Relaxed structures from a DFT study of these cases:
- (cyclopentadienyl)indium adsorbed on amorphous Al2O3 with 7.2 OH per nm²
- the reaction O-H* + InCp → O-In* + CpH (InCp = (cyclopentadienyl)indium) on amorphous Al2O3 with 7.2 OH per nm²
- the reaction InCp → In* + C5H5* (InCp = (cyclopentadienyl)indium) on amorphous Al2O3 with 7.2 OH per nm²

They can include metastable forms and reference structures, such as a clean host or a free molecule. Learned potentials proposed many of the starting structures, and made any amorphous part.

A slab (Al36H13InO61), relaxed in r2SCAN+rVV10 with the first 52 atoms held:
111
Lattice="10.3634 0 0 -0.0736 10.699 0 0 0 30" pbc="T T F"
H 0.559 4.656 6
H 9.607 0.713 6.198
H 5.632 10.403 6.731
O 0.467 5.129 6.828
O 9.748 10.666 6.761
H 9.216 6.821 7.071
O 5.081 10.394 7.52
H 5.85 3.325 7.611
H 1.074 0.032 7.696
O 8.667 6.339 7.703
O 9.895 2.857 7.856
O 7.309 9.059 7.923
O 7.394 1.112 8.008
O 5.21 2.731 8.013
O 2.407 3.369 8.13
Al 9.449 4.684 8.081
Al 1.776 5.05 8.104
O 2.843 6.349 8.106
Al 8.641 10.293 8.097
O 1.708 0.529 8.281
Al 1.059 2.227 8.485
Al 5.694 1.061 8.626
O 7.882 4.029 8.639
O 9.609 8.793 8.656
Al 8.473 2.212 8.85
Al 5.698 9.097 8.78
Al 8.071 7.672 8.858
O 3.776 9.044 9.201
Al 3.864 3.176 9.336
O 0.419 4.942 9.326
O 9.387 0.712 9.424
Al 3.141 7.388 9.432
O 4.031 1.361 9.509
O 6.329 7.542 9.528
Al 2.936 10.63 9.5
O 5.972 10.427 9.972
Al 6.879 4.149 10.114
O 0.801 2.328 10.245
O 5.134 4.168 10.174
Al 10.305 8.272 10.16
O 1.593 7.613 10.329
O 9.011 7.104 10.36
O 7.605 2.534 10.503
O 2.728 4.054 10.619
Al 0.226 0.58 10.739
O 4.096 6.629 10.674
Al 0.954 4.024 10.782
O 1.936 10.629 10.955
O 7.274 5.504 11.122
Al 5.875 6.843 11.183
O 9.971 9.604 11.252
Al 4.009 4.947 11.604
Al 8.887 5.932 11.696
Al 5.938 10.137 11.664
O 10.061 4.554 11.962
Al 8.069 1.796 12.063
Al 1.971 7.27 12.086
O 9.813 1.37 12.208
O 6.345 8.416 12.182
O 7.168 0.392 12.47
O 2.467 5.651 12.569
O 5.229 5.952 12.616
O 4.424 10.537 12.555
O 0.249 7.446 12.686
Al 2.547 10.376 12.686
O 4.515 3.545 12.774
Al 10.054 9.149 12.9
O 2.728 8.526 13.066
O 7.611 3.06 13.182
O 2.32 1.405 13.346
O 8.615 5.936 13.508
O 0.872 10.217 13.532
Al 0.424 1.209 13.712
Al 3.487 2.585 13.836
Al 6.005 3.281 13.788
Al 9.702 4.376 13.817
Al 7.026 8.511 13.845
O 8.781 8.666 13.996
Al 5.094 0.114 14.227
Al 2.27 5.352 14.311
Al 5.123 6.122 14.316
O 0.313 2.919 14.358
O 5.036 1.862 14.524
O 0.556 5.536 14.543
Al 9.952 7.052 14.464
H 1.246 3.252 14.699
O 2.632 3.742 14.804
O 6.475 7.14 14.8
O 6.522 9.986 14.763
O 9.427 0.908 14.927
O 6.044 4.693 14.908
O 3.488 6.57 14.88
Al 2.825 8.339 14.948
Al 7.637 5.618 15.075
O 3.762 9.902 15.083
O 0.967 8.074 15.213
O 8.656 4.135 15.322
Al 8.011 10.645 15.55
Al 9.161 2.509 15.842
O 8.839 6.743 15.934
H 0.732 8.433 16.076
O 7.584 1.544 16.294
H 8.536 7.59 16.319
O 8.455 9.426 16.728
H 6.801 1.811 16.774
O 2.978 8.331 16.829
O 10.118 2.631 17.263
H 2.869 7.504 17.303
In 4.351 9.973 17.275
H 8.392 9.639 17.659
H 10.338 1.863 17.786

A slab (Al36C5H19InO61), relaxed in r2SCAN+rVV10 with the first 52 atoms held:
122
Lattice="10.3634 0 0 -0.0736 10.699 0 0 0 30" pbc="T T F"
H 0.559 4.656 6
H 9.607 0.713 6.198
H 5.632 10.403 6.731
O 0.467 5.129 6.828
O 9.748 10.666 6.761
H 9.216 6.821 7.071
O 5.081 10.394 7.52
H 5.85 3.325 7.611
H 1.074 0.032 7.696
O 8.667 6.339 7.703
O 9.895 2.857 7.856
O 7.309 9.059 7.923
O 7.394 1.112 8.008
O 5.21 2.731 8.013
O 2.407 3.369 8.13
Al 9.449 4.684 8.081
Al 1.776 5.05 8.104
O 2.843 6.349 8.106
Al 8.641 10.293 8.097
O 1.708 0.529 8.281
Al 1.059 2.227 8.485
Al 5.694 1.061 8.626
O 7.882 4.029 8.639
O 9.609 8.793 8.656
Al 8.473 2.212 8.85
Al 5.698 9.097 8.78
Al 8.071 7.672 8.858
O 3.776 9.044 9.201
Al 3.864 3.176 9.336
O 0.419 4.942 9.326
O 9.387 0.712 9.424
Al 3.141 7.388 9.432
O 4.031 1.361 9.509
O 6.329 7.542 9.528
Al 2.936 10.63 9.5
O 5.972 10.427 9.972
Al 6.879 4.149 10.114
O 0.801 2.328 10.245
O 5.134 4.168 10.174
Al 10.305 8.272 10.16
O 1.593 7.613 10.329
O 9.011 7.104 10.36
O 7.605 2.534 10.503
O 2.728 4.054 10.619
Al 0.226 0.58 10.739
O 4.096 6.629 10.674
Al 0.954 4.024 10.782
O 1.936 10.629 10.955
O 7.274 5.504 11.122
Al 5.875 6.843 11.183
O 9.971 9.604 11.252
Al 4.009 4.947 11.604
Al 5.879 10.124 11.643
Al 8.894 5.93 11.705
O 10.061 4.549 11.953
Al 8.012 1.813 12.089
Al 1.988 7.279 12.078
O 9.731 1.309 12.212
O 6.365 8.452 12.194
O 4.382 10.544 12.508
O 6.879 0.553 12.579
O 2.471 5.654 12.556
O 5.235 5.969 12.617
O 0.275 7.429 12.666
Al 2.545 10.391 12.687
O 4.502 3.592 12.797
Al 10.096 9.134 12.901
O 2.746 8.529 13.067
O 7.624 3.114 13.187
O 2.3 1.433 13.304
O 8.617 5.925 13.513
O 0.888 10.232 13.528
Al 0.378 1.216 13.729
Al 3.513 2.541 13.788
Al 6.019 3.337 13.801
Al 9.682 4.339 13.822
Al 7.07 8.51 13.873
O 8.818 8.612 13.958
Al 5.351 0.22 14.055
Al 2.247 5.403 14.286
Al 5.141 6.146 14.32
O 0.199 2.881 14.37
O 5.066 1.908 14.493
O 0.545 5.511 14.539
Al 9.951 7.043 14.459
H 1.618 3.333 14.8
O 2.57 3.719 14.754
O 6.493 7.148 14.802
O 6.627 9.989 14.791
O 6.038 4.719 14.927
O 3.498 6.541 14.87
Al 2.856 8.331 14.942
O 3.9 9.969 14.921
O 9.441 0.829 14.985
Al 7.647 5.637 15.107
O 0.992 8.036 15.17
O 8.639 4.159 15.365
Al 8.031 10.643 15.701
Al 9.213 2.515 15.761
O 8.856 6.757 15.942
H 3.904 10.063 15.893
H 2.693 1.05 16.096
H 0.876 8.278 16.098
O 7.622 1.589 16.317
H 8.571 7.599 16.356
O 3.028 8.556 16.691
O 8.413 9.389 16.837
H 6.942 1.871 16.932
C 2.609 1.379 17.124
H 3.929 3.167 17.207
O 10.124 2.647 17.267
H 3.011 7.814 17.294
H 0.275 1.86 17.555
C 3.22 2.509 17.693
H 8.838 9.592 17.67
In 1.18 4.293 17.909
H 1.232 10.504 17.994
C 1.827 0.746 18.114
C 2.805 2.579 19.058
C 1.946 1.489 19.304
H 3.194 3.259 19.805
H 1.485 1.251 20.252
